Relaxed point defects in Ga3AlN4 (Pm)

Each is one defect in a periodic cell, named by the atoms that it adds and removes. Nearby atoms may have rearranged, and its site needn't be the most stable one. Unless it was free, the lattice is the bulk crystal's, which may come from another functional.

V in place of one Al atom (Al7Ga24N32V, atomic moments summing to 1.9 μB), relaxed in r2SCAN:
64
Lattice="-5.1353 6.3268 -5.4771 -5.1353 -6.3268 -5.4771 -5.1427 6.3268 5.4768" pbc="T T T"
N -8.321 -1.581 -8.271
Ga -10.292 1.582 -8.219
N -8.347 1.582 -8.179
Ga -7.702 -0.014 -7.289
N -10.903 3.17 -7.305
Ga -7.702 3.178 -7.289
Ga -5.154 -3.145 -5.491
Ga -5.137 0.003 -5.472
Ga -10.276 3.163 -5.476
Ga -5.137 3.16 -5.472
N -13.48 6.243 -5.492
Ga -5.154 6.309 -5.491
N -8.314 -0.005 -5.431
N -8.314 3.168 -5.431
N -8.301 6.329 -5.449
N -5.8 -4.745 -4.581
Al -7.715 -1.586 -4.578
N -5.829 -1.575 -4.575
N -10.959 1.582 -4.579
Al -7.716 1.582 -4.576
N -5.827 1.582 -4.578
Al -12.849 4.72 -4.579
N -10.961 4.743 -4.58
Al -7.715 4.75 -4.578
N -5.829 4.738 -4.575
N -8.331 -1.593 -2.803
Ga -5.137 -1.585 -2.762
N -3.185 -1.582 -2.794
Ga -10.277 1.582 -2.762
N -8.325 1.582 -2.79
Ga -5.142 1.582 -2.762
N -3.191 1.582 -2.796
Ga -10.28 4.747 -2.763
Ga -5.138 4.749 -2.762
N -8.331 4.757 -2.803
Ga -10.269 7.908 -2.752
N -8.313 7.908 -2.795
Ga -7.709 -0.015 -1.856
Ga -7.709 3.179 -1.856
N -5.758 -0.002 -1.838
Ga -2.578 0.003 -1.839
N -10.908 3.164 -1.846
N -5.758 3.166 -1.838
Ga -2.577 3.16 -1.84
N -10.896 6.325 -1.829
Ga -7.717 6.327 -1.831
N -5.768 6.32 -1.828
N -10.896 9.492 -1.829
Ga -7.717 9.49 -1.831
Ga -5.135 -0.006 -0.005
N -8.344 3.247 -0.015
Ga -5.135 3.169 -0.005
N -3.165 3.161 0.028
N -8.318 6.342 0.033
Ga -5.14 6.327 0.001
N -8.318 9.475 0.033
V -7.765 1.582 0.896
N -5.77 1.582 0.901
Al -2.569 1.582 0.896
N -5.825 4.747 0.897
Al -7.714 4.771 0.898
Al -7.714 7.909 0.901
Ga -5.144 4.743 2.714
N -5.773 6.326 3.631

V in place of one Al atom (Al7Ga24N32V, charge -2, atomic moments summing to 1.9 μB), loosely relaxed in r2SCAN:
64
Lattice="-5.1353 6.3268 -5.4771 -5.1353 -6.3268 -5.4771 -5.1427 6.3268 5.4768" pbc="T T T"
N -8.321 -1.584 -8.271
Ga -10.285 1.586 -8.206
N -8.382 1.589 -8.105
Ga -7.706 0.008 -7.31
N -10.914 3.179 -7.296
Ga -7.709 3.163 -7.303
Ga -10.269 -0.004 -5.474
Ga -5.13 0.002 -5.47
Ga -10.264 3.165 -5.474
Ga -5.132 3.16 -5.471
N -13.513 6.131 -5.548
Ga -10.265 6.334 -5.467
N -8.283 6.326 -5.452
N -8.312 -0.012 -5.419
N -8.308 3.172 -5.41
N -5.788 -4.744 -4.585
Al -7.715 -1.59 -4.582
N -5.84 -1.566 -4.569
N -10.958 1.582 -4.58
Al -7.716 1.579 -4.575
N -5.83 1.581 -4.576
Al -12.844 4.73 -4.579
N -10.955 4.74 -4.582
N -5.836 4.733 -4.571
Al -7.712 4.751 -4.58
N -8.336 -1.609 -2.819
Ga -5.136 -1.584 -2.759
N -3.187 -1.578 -2.797
Ga -10.267 1.582 -2.761
N -8.317 1.58 -2.791
Ga -5.147 1.582 -2.756
N -3.191 1.582 -2.791
Ga -5.134 4.748 -2.76
Ga -10.28 4.756 -2.764
N -8.331 4.769 -2.816
Ga -10.276 7.906 -2.775
N -8.303 7.913 -2.791
Ga -7.712 -0.035 -1.856
N -10.911 3.165 -1.851
N -5.757 -0.003 -1.831
Ga -2.576 -0.002 -1.842
Ga -7.714 3.194 -1.848
N -5.761 3.168 -1.838
Ga -2.576 3.166 -1.838
N -10.894 6.327 -1.821
Ga -7.723 6.33 -1.822
N -5.777 6.316 -1.822
N -10.894 9.491 -1.826
Ga -7.721 9.492 -1.817
N -8.376 3.345 -0.058
Ga -10.286 3.2 -0.017
Ga -5.135 3.157 0.001
N -3.153 3.161 0.027
N -8.313 6.361 0.049
Ga -10.288 12.621 -0.022
N -8.314 9.464 0.055
V -7.805 1.557 0.854
N -5.711 1.586 0.891
Al -2.562 1.581 0.899
N -5.828 4.746 0.893
Al -7.718 4.764 0.892
Al -7.71 7.91 0.911
Ga -5.147 4.739 2.71
N -5.778 6.328 3.624

V in place of one Al atom (Al7Ga24N32V, charge -4, atomic moments summing to 3.1 μB), loosely relaxed in r2SCAN:
64
Lattice="-5.1353 6.3268 -5.4771 -5.1353 -6.3268 -5.4771 -5.1427 6.3268 5.4768" pbc="T T T"
Ga -10.224 1.59 -8.417
N -8.297 -1.598 -8.269
N -8.285 1.575 -7.997
Ga -7.678 -3.168 -7.28
Ga -7.685 -0.03 -7.273
N -10.886 3.148 -7.315
Ga -7.689 3.187 -7.278
N -13.385 6.092 -5.583
Ga -10.244 0.016 -5.497
Ga -10.247 3.153 -5.496
Ga -10.374 6.309 -5.487
N -8.415 6.284 -5.479
Ga -5.072 -6.164 -5.393
Ga -5.059 -3.339 -5.375
N -8.288 -0.023 -5.386
N -8.29 3.184 -5.39
N -6.225 -4.765 -4.575
Al -7.695 -1.627 -4.589
N -5.81 -1.617 -4.599
N -10.934 1.584 -4.575
Al -7.692 1.581 -4.58
N -5.805 1.58 -4.593
Al -12.822 4.7 -4.578
N -10.945 4.698 -4.557
Al -7.696 4.789 -4.594
N -5.811 4.776 -4.599
N -8.305 -1.628 -2.827
Ga -5.118 -1.616 -2.788
N -3.161 -1.566 -2.796
N -8.301 1.582 -2.807
Ga -5.105 1.58 -2.771
N -3.151 1.582 -2.787
N -8.306 4.793 -2.832
Ga -5.118 4.781 -2.787
Ga -10.376 7.907 -2.754
Ga -10.255 1.583 -2.736
Ga -10.249 4.724 -2.739
N -8.431 7.909 -2.738
Ga -7.683 -0.038 -1.886
N -5.74 -0.009 -1.885
Ga -7.674 3.205 -1.897
N -5.731 3.172 -1.887
Ga -2.546 0.002 -1.807
N -10.872 3.153 -1.799
N -10.884 6.292 -1.811
N -5.746 6.349 -1.84
Ga -7.697 6.355 -1.835
N -10.887 9.524 -1.812
Ga -7.7 9.462 -1.833
N -8.227 3.416 -0.123
Ga -5.234 3.181 -0.011
N -3.271 3.199 0.005
Ga -10.257 6.293 0.009
Ga -10.26 9.519 0.008
N -8.3 6.375 0.052
N -8.302 9.447 0.053
V -8.06 1.605 0.875
N -5.78 1.583 0.884
Al -2.871 1.575 0.905
Al -7.678 4.797 0.896
N -5.802 4.796 0.919
Al -7.684 7.911 0.915
Ga -5.114 4.763 2.736
N -5.741 6.335 3.668

V in place of one Al atom (Al7Ga24N32V, charge -3, atomic moments summing to 2.5 μB), loosely relaxed in r2SCAN:
64
Lattice="-5.1353 6.3268 -5.4771 -5.1353 -6.3268 -5.4771 -5.1427 6.3268 5.4768" pbc="T T T"
N -8.314 -1.597 -8.27
Ga -10.252 1.585 -8.245
N -8.344 1.589 -8.204
Ga -7.688 0.017 -7.367
Ga -12.842 3.188 -7.31
N -10.898 3.171 -7.319
Ga -7.693 3.154 -7.341
Ga -10.258 0.007 -5.496
N -8.302 -0.004 -5.461
Ga -10.264 3.165 -5.495
N -8.311 3.171 -5.454
N -13.599 6.053 -5.54
Ga -5.192 6.291 -5.499
N -8.296 6.323 -5.441
N -5.818 -4.742 -4.597
Al -7.709 -1.567 -4.584
N -5.837 -1.564 -4.584
N -10.973 1.584 -4.61
Al -7.717 1.584 -4.617
N -5.828 1.585 -4.589
Al -12.847 4.719 -4.569
N -10.953 4.735 -4.588
Al -7.729 4.732 -4.573
N -5.861 4.721 -4.574
N -8.364 1.588 -2.876
N -8.309 -1.563 -2.813
Ga -5.121 -1.589 -2.777
N -3.17 -1.575 -2.803
Ga -10.289 1.585 -2.786
Ga -5.149 1.585 -2.757
N -3.19 1.586 -2.798
Ga -10.258 4.743 -2.766
N -8.314 4.729 -2.797
Ga -5.129 4.752 -2.775
Ga -10.245 7.916 -2.758
N -8.283 7.912 -2.782
N -5.728 -0.018 -1.852
Ga -2.589 -0.002 -1.838
Ga -7.699 0.071 -1.801
Ga -7.697 3.096 -1.793
N -10.907 3.163 -1.849
N -5.737 3.181 -1.845
Ga -2.569 3.165 -1.833
N -10.875 6.326 -1.833
Ga -7.704 6.311 -1.834
N -5.759 6.324 -1.842
N -10.876 9.503 -1.829
Ga -5.156 0.02 0.002
Ga -10.279 3.19 -0.011
Ga -5.122 3.175 -0.006
N -3.145 3.174 0.032
N -8.38 3.353 -0.012
Ga -10.272 6.329 -0.001
N -8.313 6.358 0.038
Ga -10.27 9.497 0.001
N -8.31 9.455 0.043
V -7.708 1.47 0.672
N -5.653 1.613 0.913
Al -2.579 1.586 0.901
Al -7.706 4.78 0.896
N -5.814 4.767 0.886
Al -7.714 7.907 0.899
Ga -5.12 4.756 2.708
N -5.795 6.333 3.613

V in place of one Al atom (Al7Ga24N32V, charge -1, atomic moments summing to 2.5 μB), loosely relaxed in r2SCAN:
64
Lattice="-5.1353 6.3268 -5.4771 -5.1353 -6.3268 -5.4771 -5.1427 6.3268 5.4768" pbc="T T T"
N -8.32 -1.583 -8.269
Ga -10.287 1.582 -8.206
N -8.385 1.572 -8.101
Ga -7.711 -0.001 -7.294
N -10.914 3.177 -7.299
Ga -7.709 3.155 -7.313
Ga -5.129 0.001 -5.47
Ga -10.264 3.164 -5.476
Ga -5.134 3.159 -5.47
N -13.495 6.161 -5.525
Ga -10.262 6.327 -5.475
N -8.282 6.326 -5.457
N -8.313 -0.013 -5.417
N -8.307 3.174 -5.419
N -5.79 -4.743 -4.582
Al -7.717 -1.589 -4.577
N -5.838 -1.568 -4.567
N -10.956 1.581 -4.579
Al -7.719 1.581 -4.577
N -5.83 1.579 -4.576
Al -12.849 4.723 -4.584
N -10.956 4.74 -4.582
N -5.83 4.735 -4.57
Al -7.711 4.752 -4.585
N -8.333 -1.604 -2.809
Ga -5.138 -1.585 -2.759
N -3.19 -1.579 -2.79
Ga -10.269 1.579 -2.762
N -8.32 1.577 -2.789
Ga -5.147 1.58 -2.759
N -3.193 1.58 -2.79
Ga -5.135 4.746 -2.76
Ga -10.279 4.753 -2.768
N -8.332 4.772 -2.819
Ga -10.273 7.907 -2.773
N -8.302 7.909 -2.785
N -10.916 3.162 -1.858
Ga -7.717 3.196 -1.863
Ga -7.715 -0.03 -1.841
N -5.759 -0.004 -1.837
Ga -2.577 -0.002 -1.841
N -5.761 3.165 -1.839
Ga -2.581 3.162 -1.842
N -10.895 6.325 -1.826
Ga -7.725 6.325 -1.817
N -5.778 6.312 -1.824
N -10.893 9.49 -1.827
Ga -7.723 9.491 -1.817
N -8.387 3.352 -0.082
Ga -10.297 3.198 -0.024
Ga -5.132 3.157 0.002
N -3.15 3.164 0.022
Ga -5.136 6.322 0.003
N -8.313 6.355 0.048
N -8.317 9.461 0.047
Ga -10.276 12.626 -0.017
V -7.792 1.635 0.871
N -5.703 1.577 0.891
Al -2.567 1.581 0.899
N -5.822 4.745 0.897
Al -7.716 4.752 0.897
Al -7.712 7.908 0.908
Ga -5.144 4.739 2.712
N -5.775 6.327 3.627

V in place of one Al atom (Al7Ga24N32V, charge +1, atomic moments summing to 0.9 μB), loosely relaxed in r2SCAN:
64
Lattice="-5.1353 6.3268 -5.4771 -5.1353 -6.3268 -5.4771 -5.1427 6.3268 5.4768" pbc="T T T"
N -8.321 -1.579 -8.263
N -8.344 1.594 -8.27
Ga -10.318 1.58 -8.23
Ga -7.699 -0.015 -7.299
N -10.896 3.167 -7.31
Ga -7.691 3.189 -7.292
Ga -5.17 -3.157 -5.488
Ga -10.274 0.005 -5.478
Ga -5.135 0.004 -5.476
Ga -10.272 3.157 -5.479
Ga -10.262 6.298 -5.499
N -8.31 0.002 -5.449
N -8.309 3.165 -5.444
N -13.435 6.29 -5.447
N -8.307 6.329 -5.44
N -5.815 -4.746 -4.584
Al -7.711 -1.58 -4.58
N -5.818 -1.58 -4.58
N -10.957 1.582 -4.579
Al -7.71 1.583 -4.582
N -5.821 1.583 -4.579
Al -12.834 4.702 -4.557
N -10.951 4.742 -4.578
Al -7.709 4.745 -4.574
N -5.815 4.745 -4.58
N -8.32 -1.581 -2.794
Ga -5.135 -1.586 -2.764
N -3.183 -1.58 -2.786
Ga -10.277 1.582 -2.764
N -8.325 1.584 -2.793
Ga -5.132 1.582 -2.766
N -3.184 1.582 -2.794
Ga -10.273 4.746 -2.759
N -8.323 4.742 -2.789
Ga -5.137 4.749 -2.762
N -8.329 7.908 -2.798
Ga -10.276 7.905 -2.743
Ga -7.699 -0.001 -1.869
Ga -7.705 3.164 -1.857
N -5.758 -0.001 -1.84
Ga -2.569 0.009 -1.834
N -10.9 3.164 -1.841
N -5.763 3.164 -1.84
Ga -2.575 3.157 -1.835
N -10.9 6.326 -1.834
Ga -7.716 6.327 -1.832
N -5.764 6.322 -1.831
N -10.893 9.49 -1.836
Ga -7.714 9.49 -1.834
Ga -0.026 -0.005 -0.009
N -8.315 3.197 0.046
Ga -5.133 3.185 -0.022
N -3.176 3.161 0.036
N -8.316 6.333 0.031
Ga -10.276 9.486 0.001
N -8.314 9.483 0.029
V -7.747 1.576 0.882
N -5.841 1.577 0.887
Al -2.58 1.583 0.899
N -5.814 4.745 0.899
Al -7.697 4.787 0.919
Al -7.712 7.908 0.9
Ga -5.134 4.745 2.717
N -5.759 6.326 3.639

V in place of one Al atom (Al19Ga60N80V, charge +2), relaxed in r2SCAN:
160
Lattice="0 12.6535 0 -10.2744 6.3268 -5.4772 -5.1464 6.3268 10.9538" pbc="T T T"
Ga -10.344 7.909 -2.755
N -8.308 7.909 -2.843
Ga -10.286 11.079 -2.755
N -8.33 11.072 -2.792
Ga -10.281 14.234 -2.759
N -8.327 14.235 -2.794
Ga -10.286 17.391 -2.755
N -8.329 17.398 -2.792
Ga -5.128 7.909 -2.704
Ga -7.698 6.273 -1.804
N -5.766 6.325 -1.836
N -10.893 9.489 -1.836
Ga -7.697 9.544 -1.804
N -5.765 9.493 -1.837
N -10.901 12.653 -1.836
Ga -7.708 12.667 -1.827
N -5.758 12.653 -1.836
N -10.901 15.817 -1.836
Ga -7.708 15.803 -1.827
N -5.758 15.818 -1.837
N -10.893 18.981 -1.836
N -3.173 3.165 0.033
Ga -0.07 3.168 -0.003
N -8.319 6.33 0.026
Ga -5.137 6.326 0.016
N -3.177 6.327 0.033
Ga -0.009 6.334 -0.005
Ga -10.288 9.487 0.006
N -8.319 9.486 0.026
Ga -5.137 9.493 0.016
N -3.177 9.489 0.034
Ga -0.009 9.485 -0.005
Ga -10.28 12.653 -0.004
N -8.316 12.655 0.031
Ga -5.142 12.654 0.003
N -3.173 12.652 0.034
Ga -0.07 12.65 -0.003
Ga -10.28 15.816 -0.004
N -8.316 15.816 0.03
Ga -5.142 15.82 0.003
Ga -10.289 18.982 0.006
N -0.694 1.583 0.899
N -5.826 4.747 0.899
Al -2.585 4.748 0.903
N -0.681 4.746 0.899
Al -7.714 7.908 0.902
N -5.825 7.909 0.898
Al -2.579 7.908 0.903
N -0.686 7.909 0.898
Al -12.861 11.072 0.892
N -10.969 11.072 0.894
Al -7.716 11.078 0.901
N -5.825 11.072 0.899
Al -2.585 11.069 0.904
N -0.681 11.073 0.899
Al -12.858 14.235 0.88
N -10.967 14.235 0.896
Al -7.712 14.236 0.897
N -5.819 14.237 0.899
Al -2.604 14.236 0.904
Al -12.861 17.398 0.892
N -10.969 17.398 0.895
Al -7.716 17.393 0.901
Al -12.862 20.562 0.9
N -10.97 20.561 0.897
Ga -5.144 4.743 2.723
N -3.189 4.743 2.688
N -8.331 7.909 2.681
Ga -5.141 7.906 2.723
N -3.19 7.906 2.687
N -13.475 11.073 2.691
Ga -10.278 11.062 2.703
N -8.332 11.072 2.683
Ga -5.144 11.07 2.722
N -3.189 11.07 2.688
N -13.474 14.235 2.681
Ga -10.269 14.237 2.7
N -8.329 14.236 2.683
Ga -5.147 14.233 2.724
N -3.189 14.234 2.692
N -13.474 17.398 2.691
Ga -10.277 17.412 2.704
N -8.332 17.4 2.684
N -13.474 20.562 2.687
Ga -10.281 20.564 2.713
N -5.765 6.325 3.645
Ga -2.581 6.326 3.645
N -10.908 9.493 3.639
Ga -7.714 9.49 3.64
N -5.766 9.488 3.644
Ga -2.581 9.487 3.645
Ga -12.84 12.654 3.58
N -10.908 12.657 3.639
Ga -7.714 12.655 3.635
N -5.769 12.652 3.648
Ga -12.841 15.817 3.58
N -10.91 15.816 3.639
Ga -7.715 15.818 3.635
N -5.769 15.816 3.649
Ga -12.854 18.987 3.637
N -10.907 18.981 3.639
Ga -7.714 18.983 3.641
Ga -12.855 22.139 3.638
Ga -2.588 3.166 3.65
Ga -2.588 12.649 3.65
Ga -10.271 12.603 5.446
Ga -10.271 15.87 5.445
Ga -5.148 6.324 5.477
N -3.185 6.326 5.511
Ga -10.279 9.481 5.465
N -8.323 9.491 5.507
Ga -5.148 9.49 5.476
N -3.185 9.491 5.511
N -13.447 12.692 5.529
N -8.337 12.658 5.512
Ga -5.148 12.654 5.48
N -3.184 12.653 5.514
N -13.448 15.779 5.529
N -8.337 15.813 5.513
Ga -5.148 15.814 5.48
N -3.184 15.816 5.514
N -13.463 18.977 5.505
Ga -10.279 18.992 5.466
N -8.323 18.981 5.508
N -13.464 22.148 5.506
Al -7.722 7.909 6.372
N -5.832 7.907 6.376
Al -12.851 11.032 6.397
N -10.974 11.074 6.374
Al -7.723 11.068 6.376
N -5.835 11.073 6.377
V -12.878 14.236 6.375
N -11.058 14.237 6.376
Al -7.724 14.236 6.374
N -5.841 14.234 6.377
Al -12.851 17.44 6.397
N -10.974 17.399 6.375
Al -7.723 17.404 6.377
N -5.836 17.396 6.377
Al -12.861 20.563 6.376
N -10.971 20.563 6.372
Ga -5.157 7.91 8.185
Ga -10.274 11.063 8.196
N -8.333 11.071 8.162
Ga -5.156 11.079 8.191
N -8.351 14.234 8.156
Ga -5.151 14.237 8.192
Ga -10.273 17.409 8.196
N -8.332 17.399 8.163
Ga -5.156 17.393 8.191
Ga -10.283 20.562 8.191
N -8.331 20.562 8.16
Ga -7.728 9.487 9.119
N -5.764 9.49 9.12
Ga -7.723 12.648 9.123
N -5.776 12.656 9.119
Ga -7.723 15.82 9.124
N -5.776 15.816 9.119
Ga -7.728 18.982 9.119
N -5.764 18.983 9.12

V in place of one Al atom (Al7Ga24N32V, charge +2), loosely relaxed in HSE06:
64
Lattice="-5.1353 6.3268 -5.4771 -5.1353 -6.3268 -5.4771 -5.1427 6.3268 5.4768" pbc="T T T"
N -8.324 -1.584 -8.264
N -8.295 1.582 -8.334
Ga -10.333 1.582 -8.236
Ga -7.689 -0.052 -7.288
N -10.89 3.163 -7.315
Ga -7.689 3.216 -7.288
Ga -5.2 -3.162 -5.48
Ga -10.279 0.011 -5.479
N -8.315 0.002 -5.458
Ga -5.137 0.003 -5.471
Ga -10.279 3.153 -5.48
N -8.314 3.161 -5.458
Ga -5.136 3.161 -5.471
Ga -10.268 6.275 -5.506
N -8.324 6.332 -5.441
N -13.432 6.382 -5.416
N -5.825 -4.745 -4.578
Al -7.717 -1.579 -4.575
N -5.815 -1.582 -4.578
N -10.959 1.582 -4.579
Al -7.71 1.581 -4.589
N -5.817 1.582 -4.579
Al -12.837 4.711 -4.554
N -10.955 4.743 -4.575
Al -7.717 4.743 -4.576
N -5.815 4.745 -4.578
N -8.323 -1.574 -2.781
Ga -5.139 -1.584 -2.762
N -3.189 -1.579 -2.788
Ga -10.284 1.582 -2.767
N -8.33 1.582 -2.795
Ga -5.128 1.582 -2.769
N -3.184 1.582 -2.793
Ga -10.271 4.741 -2.757
N -8.323 4.737 -2.781
Ga -5.139 4.748 -2.762
N -8.336 7.908 -2.794
Ga -10.267 7.908 -2.699
Ga -7.693 0.01 -1.888
Ga -7.693 3.154 -1.888
N -5.762 0.003 -1.835
Ga -2.575 0.012 -1.836
N -10.896 3.163 -1.834
N -5.762 3.161 -1.836
Ga -2.575 3.151 -1.836
N -10.901 6.323 -1.836
Ga -7.712 6.323 -1.833
N -5.755 6.327 -1.837
N -10.901 9.494 -1.836
Ga -7.712 9.494 -1.833
Ga -0.064 -0.001 -0.003
Ga -5.133 3.214 -0.029
N -3.189 3.158 0.036
N -8.317 6.318 0.024
N -8.317 9.499 0.024
N -8.296 3.107 0.062
V -7.725 1.581 0.903
N -5.917 1.581 0.904
Al -2.593 1.582 0.901
N -5.82 4.747 0.901
Al -7.701 4.78 0.923
Al -7.718 7.909 0.895
Ga -5.136 4.75 2.72
N -5.761 6.328 3.643

V in place of one Al atom (Al7Ga24N32V, charge +1, atomic moments summing to 0.9 μB), loosely relaxed in HSE06:
64
Lattice="-5.1353 6.3268 -5.4771 -5.1353 -6.3268 -5.4771 -5.1427 6.3268 5.4768" pbc="T T T"
N -8.318 -1.582 -8.267
N -8.328 1.588 -8.271
Ga -10.304 1.584 -8.228
Ga -7.696 -0.026 -7.295
N -10.895 3.167 -7.311
Ga -7.696 3.192 -7.294
Ga -5.172 -3.153 -5.483
Ga -10.276 0.003 -5.479
Ga -5.136 0.003 -5.475
Ga -10.275 3.158 -5.479
Ga -5.136 3.159 -5.476
Ga -10.268 6.301 -5.496
N -8.312 0.002 -5.45
N -8.311 3.164 -5.449
N -13.437 6.322 -5.445
N -8.314 6.331 -5.444
N -5.809 -4.746 -4.581
Al -7.717 -1.583 -4.579
N -5.82 -1.578 -4.578
N -10.956 1.581 -4.579
Al -7.711 1.583 -4.58
N -5.818 1.582 -4.578
Al -12.842 4.717 -4.569
N -10.954 4.743 -4.578
Al -7.715 4.746 -4.577
N -5.817 4.742 -4.578
N -8.324 -1.581 -2.79
Ga -5.135 -1.584 -2.764
N -3.182 -1.577 -2.787
Ga -10.277 1.582 -2.765
N -8.324 1.581 -2.785
Ga -5.13 1.581 -2.766
N -3.18 1.584 -2.792
Ga -10.272 4.745 -2.761
N -8.323 4.745 -2.786
Ga -5.135 4.747 -2.763
N -8.319 7.909 -2.792
Ga -10.265 7.907 -2.74
Ga -7.698 -0.006 -1.869
Ga -7.699 3.167 -1.867
N -5.758 0 -1.838
Ga -2.572 0.008 -1.833
N -10.896 3.163 -1.838
N -5.758 3.162 -1.837
Ga -2.571 3.159 -1.835
N -10.897 6.328 -1.837
Ga -7.71 6.325 -1.831
N -5.758 6.325 -1.835
N -10.897 9.489 -1.838
Ga -7.712 9.494 -1.832
Ga -0.035 -0.009 -0.007
N -8.314 3.169 0.038
Ga -5.134 3.183 -0.017
N -3.178 3.158 0.031
N -8.316 6.327 0.028
N -8.316 9.489 0.028
V -7.745 1.581 0.892
N -5.848 1.578 0.897
Al -2.581 1.581 0.899
N -5.82 4.744 0.898
Al -7.708 4.771 0.911
Al -7.716 7.909 0.895
Ga -5.137 4.745 2.715
N -5.76 6.327 3.639

V in place of one Al atom (Al7Ga24N32V, atomic moments summing to 1.9 μB), relaxed in HSE06:
64
Lattice="-5.1353 6.3268 -5.4771 -5.1353 -6.3268 -5.4771 -5.1427 6.3268 5.4768" pbc="T T T"
N -8.319 -1.578 -8.269
Ga -10.29 1.582 -8.217
N -8.346 1.582 -8.185
Ga -7.706 -0.009 -7.289
N -10.903 3.171 -7.307
Ga -7.706 3.173 -7.289
Ga -5.154 -3.145 -5.491
Ga -5.14 0.002 -5.475
Ga -10.278 3.164 -5.477
Ga -5.14 3.161 -5.475
N -13.479 6.253 -5.491
N -8.3 6.328 -5.454
Ga -5.153 6.309 -5.491
N -8.317 -0.006 -5.433
N -8.316 3.17 -5.433
N -5.798 -4.745 -4.579
Al -7.716 -1.587 -4.578
N -5.825 -1.575 -4.574
N -10.956 1.582 -4.578
Al -7.718 1.582 -4.576
N -5.824 1.582 -4.578
Al -12.853 4.723 -4.583
N -10.959 4.747 -4.58
N -5.825 4.739 -4.574
Al -7.716 4.75 -4.577
N -8.329 -1.593 -2.799
Ga -5.137 -1.584 -2.761
N -3.184 -1.585 -2.791
Ga -10.276 1.582 -2.76
N -8.323 1.582 -2.787
Ga -5.141 1.582 -2.761
N -3.189 1.582 -2.792
Ga -10.278 4.748 -2.763
Ga -5.137 4.747 -2.761
N -8.329 4.756 -2.799
Ga -10.266 7.909 -2.754
N -8.311 7.909 -2.788
Ga -7.712 -0.015 -1.853
Ga -7.711 3.178 -1.853
N -5.76 -0.001 -1.837
Ga -2.577 0.002 -1.841
N -10.908 3.164 -1.846
N -5.76 3.165 -1.837
Ga -2.577 3.162 -1.841
N -10.899 6.327 -1.832
Ga -7.717 6.326 -1.83
N -5.768 6.319 -1.829
N -10.899 9.491 -1.832
Ga -7.717 9.491 -1.831
Ga -5.133 -0.003 -0.006
N -8.344 3.237 -0.014
Ga -5.133 3.167 -0.006
N -3.165 3.162 0.023
N -8.32 6.341 0.031
Ga -5.143 6.326 0.001
N -8.32 9.476 0.03
V -7.76 1.582 0.896
N -5.768 1.582 0.9
Al -2.575 1.582 0.898
N -5.824 4.743 0.898
Al -7.718 4.768 0.895
Al -7.716 7.909 0.9
Ga -5.143 4.743 2.714
N -5.772 6.326 3.632

V in place of one Al atom (Al7Ga24N32V, charge -2, atomic moments summing to 2 μB), loosely relaxed in HSE06:
64
Lattice="-5.1353 6.3268 -5.4771 -5.1353 -6.3268 -5.4771 -5.1427 6.3268 5.4768" pbc="T T T"
N -8.324 -1.58 -8.269
Ga -10.286 1.582 -8.205
N -8.382 1.585 -8.099
Ga -7.708 0.004 -7.299
N -10.909 3.179 -7.299
Ga -7.708 3.163 -7.296
Ga -5.138 0.005 -5.474
Ga -10.277 3.169 -5.473
Ga -5.138 3.159 -5.473
N -13.514 6.147 -5.539
N -8.286 6.327 -5.456
N -8.319 -0.01 -5.414
N -8.32 3.173 -5.413
N -5.779 -4.745 -4.586
Al -7.711 -1.589 -4.58
N -5.831 -1.567 -4.573
N -10.959 1.582 -4.583
Al -7.721 1.583 -4.569
N -5.831 1.582 -4.578
Al -12.853 4.724 -4.582
N -10.959 4.747 -4.582
N -5.835 4.73 -4.572
Al -7.714 4.752 -4.578
N -8.333 -1.606 -2.814
Ga -5.137 -1.58 -2.76
N -3.187 -1.582 -2.793
Ga -10.276 1.582 -2.763
N -8.326 1.583 -2.783
Ga -5.149 1.583 -2.758
N -3.194 1.582 -2.789
Ga -5.139 4.745 -2.761
Ga -10.282 4.753 -2.765
N -8.335 4.77 -2.811
Ga -10.266 7.909 -2.772
N -8.297 7.908 -2.79
Ga -7.716 -0.03 -1.853
N -10.91 3.165 -1.852
N -5.761 -0.001 -1.835
Ga -2.575 -0.002 -1.844
Ga -7.715 3.195 -1.849
N -5.76 3.166 -1.834
Ga -2.573 3.167 -1.845
N -10.895 6.33 -1.828
Ga -7.716 6.328 -1.825
N -5.773 6.312 -1.822
N -10.895 9.489 -1.828
Ga -7.717 9.489 -1.824
N -8.371 3.337 -0.054
Ga -5.128 0.004 0
Ga -10.285 3.197 -0.02
Ga -5.127 3.159 0
N -3.149 3.163 0.02
Ga -5.141 6.323 0.004
N -8.322 6.357 0.041
N -8.321 9.46 0.041
Ga -10.291 12.617 -0.022
V -7.775 1.566 0.875
N -5.691 1.583 0.89
Al -2.558 1.582 0.897
N -5.821 4.744 0.895
Al -7.716 4.767 0.894
Al -7.715 7.909 0.908
Ga -5.144 4.738 2.712
N -5.777 6.326 3.624
